Relaxed structures: Fm-3m Li2S(110) on P21/c LaVO4(010)

4 cells of Li2S(110) on 2 of LaVO4(010), with [1-1-2] along [101]; the film is strained by +4.7% and −4.2% in the plane and +0.2% along its normal. The learned potential PET-MAD placed the film on the substrate, for up to three pairs of terminations. DFT then relaxed up to 6 Å on each side of the interface, with the rest of the substrate held and the rest of the film rigid, and the same atoms of each slab alone.

The interface (20 La, 72 Li, 80 O, 36 S and 20 V atoms), relaxed in r2SCAN+rVV10:
228
Lattice="-1.8126 6.7786 0 -13.4141 0 0 0 0 50.4" pbc="T T F"
O -8.96 5.15 7.589
O -2.253 5.15 7.589
O -13.193 6.565 8.153
O -6.486 6.565 8.153
V -14.326 5.399 8.612
V -7.619 5.399 8.612
La -11.027 5.332 8.726
La -4.32 5.332 8.726
O -10.961 2.802 8.818
O -4.254 2.802 8.818
O -13.271 4.057 8.881
O -6.564 4.057 8.881
O -8.752 0.905 9.222
O -2.045 0.905 9.222
V -9.87 2.06 9.875
V -3.163 2.06 9.875
La -13.198 1.865 9.976
La -6.491 1.865 9.976
O -8.352 6.028 10.05
O -1.645 6.028 10.05
O -8.78 3.218 10.446
O -2.073 3.218 10.446
O -10.944 1.496 11.105
O -4.237 1.496 11.105
O -10.985 5.22 11.117
O -4.278 5.22 11.117
O -13.129 3.504 11.838
O -6.421 3.504 11.838
O -13.587 0.804 12.243
O -6.88 0.804 12.243
La -8.723 4.907 12.225
La -2.016 4.907 12.225
V -12.113 4.756 12.332
V -5.406 4.756 12.332
O -13.226 5.952 12.774
O -6.519 5.952 12.774
O -8.937 2.595 13.135
O -2.23 2.595 13.135
V -7.841 1.352 13.543
V -1.134 1.352 13.543
La -11.159 1.513 13.604
La -4.452 1.513 13.604
O -11.15 4.159 13.613
O -4.442 4.159 13.613
O -8.919 0.11 13.969
O -2.212 0.11 13.969
O -8.546 5.045 14.723
O -1.839 5.045 14.723
O -13.388 1.734 14.759
O -6.681 1.734 14.759
O -13.014 6.669 15.513
O -6.307 6.669 15.513
O -10.784 2.619 15.869
O -4.077 2.619 15.869
La -10.775 5.266 15.878
La -4.068 5.266 15.878
V -14.092 5.427 15.939
V -7.385 5.427 15.939
O -12.997 4.183 16.347
O -6.29 4.183 16.347
O -8.737 0.794 16.764
O -2.03 0.794 16.764
La -13.222 1.877 17.233
La -6.515 1.877 17.233
V -9.832 2.037 17.172
V -3.126 2.037 17.172
O -8.337 6.009 17.242
O -1.63 6.009 17.242
O -8.755 3.279 17.598
O -2.048 3.279 17.598
O -10.993 1.656 18.388
O -4.286 1.656 18.388
O -10.941 5.123 18.352
O -4.234 5.123 18.352
O -13.179 3.499 19.142
O -6.472 3.499 19.142
O -13.597 0.77 19.498
O -6.89 0.77 19.498
La -8.711 4.902 19.507
La -2.004 4.902 19.507
V -12.101 4.741 19.568
V -5.394 4.741 19.568
O -13.185 5.99 19.949
O -6.481 5.97 20.037
O -2.209 2.53 20.293
O -9.004 2.626 20.288
V -7.867 1.435 20.745
V -1.165 1.297 20.803
La -11.19 1.47 20.823
La -4.409 1.548 20.858
O -4.44 4.12 20.863
O -11.143 4.243 20.897
O -2.257 0.078 21.264
O -8.925 0.223 21.271
O -6.722 2.101 21.843
O -1.742 4.994 21.816
O -13.41 1.617 22.026
O -8.576 5.514 22.242
O -12.995 6.578 22.876
O -10.9 2.478 23.017
O -2.984 2.713 22.974
O -4.886 0.628 23.106
V -14.033 5.239 23.083
La -3.884 5.081 23.18
La -10.775 5.264 23.273
V -7.461 5.93 23.482
O -12.988 3.997 23.55
O -6.25 4.708 23.583
O -8.597 0.939 23.874
V -9.777 2.097 24.241
La -6.509 2.379 24.225
O -2.157 0.567 24.267
O -1.706 5.638 24.323
La -13.039 1.553 24.412
O -8.961 3.585 24.422
V -2.876 2.126 24.58
O -4.373 3.276 24.934
O -8.278 6.282 24.941
O -1.493 2.86 25.335
O -10.779 1.585 25.543
Li -14.383 4.658 25.985
Li -8.81 4.768 26.068
S -11.375 4.821 26.463
Li -6.147 0.515 26.809
S -3.765 1.145 26.814
Li -4.929 3.253 26.824
Li -10.895 0.119 26.854
S -7.374 2.752 26.896
Li -4.047 6.13 26.922
S -13.372 0.005 26.98
Li -10.059 2.683 26.996
Li -1.459 1.89 27.068
Li -12.012 3.646 28.638
Li -10.758 5.945 28.641
Li -7.034 4.212 28.789
S -4.58 4.69 28.773
Li -2.137 5.233 28.844
S -8.395 6.271 28.837
S -10.392 1.339 28.874
Li -7.967 1.621 28.911
Li -3.249 2.631 28.921
S -0.894 3.144 28.897
Li -6.035 6.729 28.893
Li -12.803 1.084 28.988
Li -10.869 0.038 30.834
Li -6.123 0.87 30.842
S -3.721 1.3 30.846
Li -9.958 2.626 30.826
S -11.336 4.722 30.78
Li -8.921 5.093 30.842
Li -4.101 5.987 30.844
Li -1.324 1.765 30.867
S -7.502 2.991 30.855
Li -5.125 3.424 30.85
Li -13.744 4.338 30.883
S -15.136 6.449 30.882
Li -4.206 0.042 32.858
Li -12.83 0.91 32.858
S -10.421 1.324 32.858
Li -8.013 1.737 32.858
Li -3.222 2.605 32.858
S -0.814 3.019 32.858
Li -11.819 3.432 32.858
Li -7.029 4.3 32.858
S -4.621 4.713 32.858
Li -2.212 5.126 32.858
Li -10.836 5.994 32.858
S -8.427 6.408 32.858
Li -10.913 0.042 34.863
Li -6.123 0.91 34.864
S -3.714 1.324 34.864
Li -1.306 1.737 34.863
Li -9.929 2.605 34.864
S -7.521 3.019 34.864
Li -5.112 3.432 34.863
Li -13.736 4.3 34.864
S -11.328 4.713 34.864
Li -8.919 5.126 34.863
Li -4.129 5.994 34.864
S -1.72 6.408 34.864
Li -4.206 0.042 36.869
Li -12.83 0.91 36.869
S -10.421 1.324 36.869
Li -8.013 1.737 36.869
Li -3.222 2.605 36.869
S -0.814 3.019 36.869
Li -11.819 3.432 36.869
Li -7.029 4.3 36.869
S -4.621 4.713 36.869
Li -2.212 5.126 36.869
Li -10.836 5.994 36.869
S -8.427 6.408 36.869
Li -10.914 0.037 38.862
Li -6.123 0.915 38.863
S -3.714 1.323 38.85
Li -1.306 1.732 38.862
Li -9.929 2.609 38.863
S -7.521 3.018 38.85
Li -5.113 3.427 38.862
Li -13.736 4.304 38.863
S -11.327 4.713 38.85
Li -8.919 5.121 38.862
Li -4.129 5.999 38.863
S -1.72 6.407 38.85
Li -4.205 0.058 40.862
Li -12.834 0.893 40.864
S -10.422 1.323 40.883
Li -8.011 1.753 40.862
Li -3.227 2.587 40.864
S -0.815 3.018 40.883
Li -11.818 3.447 40.862
Li -7.033 4.282 40.864
S -4.622 4.713 40.883
Li -2.211 5.142 40.862
Li -10.84 5.977 40.864
S -8.428 6.407 40.883
Li -6.096 1.036 42.758
Li -1.339 1.602 42.75
Li -9.903 2.731 42.758
Li -5.146 3.297 42.75
Li -13.71 4.425 42.758
Li -8.952 4.992 42.75
Li -4.102 6.12 42.758
Li -12.759 6.686 42.75
S -3.714 1.321 42.853
S -7.521 3.016 42.853
S -11.327 4.71 42.853
S -1.72 6.405 42.853

The strained slab of Fm-3m Li2S(110) alone (72 Li and 36 S atoms), relaxed in r2SCAN+rVV10:
108
Lattice="-1.8126 6.7786 0 -13.4141 0 0 0 0 30.24" pbc="T T F"
S -3.712 1.313 7.131
S -7.519 3.009 7.132
S -11.325 4.704 7.132
S -1.718 6.399 7.131
Li -6.1 1.028 7.224
Li -1.335 1.595 7.231
Li -9.905 2.726 7.231
Li -5.141 3.289 7.236
Li -13.712 4.422 7.224
Li -8.945 4.984 7.233
Li -4.101 6.114 7.226
Li -12.752 6.68 7.233
Li -4.205 0.05 9.118
Li -12.83 0.888 9.119
S -10.421 1.317 9.1
Li -8.011 1.744 9.12
Li -3.222 2.583 9.118
S -0.814 3.013 9.099
Li -11.821 3.44 9.119
Li -7.028 4.277 9.12
S -4.62 4.706 9.099
Li -2.209 5.133 9.119
Li -10.835 5.972 9.121
S -8.428 6.4 9.1
Li -10.911 0.03 11.121
Li -6.123 0.908 11.12
S -3.713 1.316 11.133
Li -1.303 1.724 11.121
Li -9.931 2.603 11.12
S -7.52 3.011 11.134
Li -5.109 3.419 11.121
Li -13.739 4.298 11.121
S -11.327 4.706 11.133
Li -8.917 5.113 11.121
Li -4.13 5.992 11.12
S -1.719 6.4 11.133
Li -4.205 0.035 13.114
Li -12.829 0.903 13.114
S -10.42 1.317 13.114
Li -8.012 1.73 13.114
Li -3.221 2.598 13.114
S -0.813 3.011 13.114
Li -11.818 3.424 13.114
Li -7.028 4.292 13.114
S -4.62 4.706 13.114
Li -2.211 5.119 13.114
Li -10.835 5.987 13.114
S -8.426 6.401 13.114
Li -10.912 0.035 15.119
Li -6.122 0.903 15.12
S -3.713 1.317 15.12
Li -1.305 1.73 15.119
Li -9.928 2.598 15.12
S -7.52 3.011 15.12
Li -5.111 3.424 15.119
Li -13.735 4.292 15.12
S -11.327 4.706 15.12
Li -8.918 5.119 15.119
Li -4.128 5.987 15.12
S -1.719 6.401 15.12
Li -4.205 0.035 17.125
Li -12.829 0.903 17.125
S -10.42 1.317 17.125
Li -8.012 1.73 17.125
Li -3.221 2.598 17.125
S -0.813 3.011 17.125
Li -11.818 3.424 17.125
Li -7.028 4.292 17.125
S -4.62 4.706 17.125
Li -2.211 5.119 17.125
Li -10.835 5.987 17.125
S -8.426 6.401 17.125
Li -10.912 0.03 19.118
Li -6.122 0.907 19.12
S -3.713 1.316 19.106
Li -1.305 1.725 19.118
Li -9.928 2.602 19.12
S -7.52 3.011 19.106
Li -5.112 3.419 19.118
Li -13.735 4.297 19.12
S -11.326 4.705 19.106
Li -8.918 5.114 19.118
Li -4.128 5.991 19.12
S -1.719 6.4 19.106
Li -4.204 0.051 21.119
Li -12.833 0.885 21.12
S -10.421 1.316 21.14
Li -8.01 1.746 21.119
Li -3.225 2.58 21.12
S -0.814 3.011 21.14
Li -11.817 3.44 21.119
Li -7.032 4.275 21.12
S -4.621 4.705 21.14
Li -2.21 5.135 21.119
Li -10.839 5.97 21.12
S -8.427 6.4 21.14
Li -6.096 1.029 23.014
Li -1.338 1.595 23.006
Li -9.902 2.723 23.014
Li -5.144 3.29 23.006
Li -13.709 4.418 23.014
Li -8.951 4.984 23.006
Li -4.101 6.113 23.014
Li -12.758 6.679 23.006
S -3.713 1.314 23.109
S -7.519 3.009 23.109
S -11.326 4.703 23.109
S -1.719 6.398 23.109
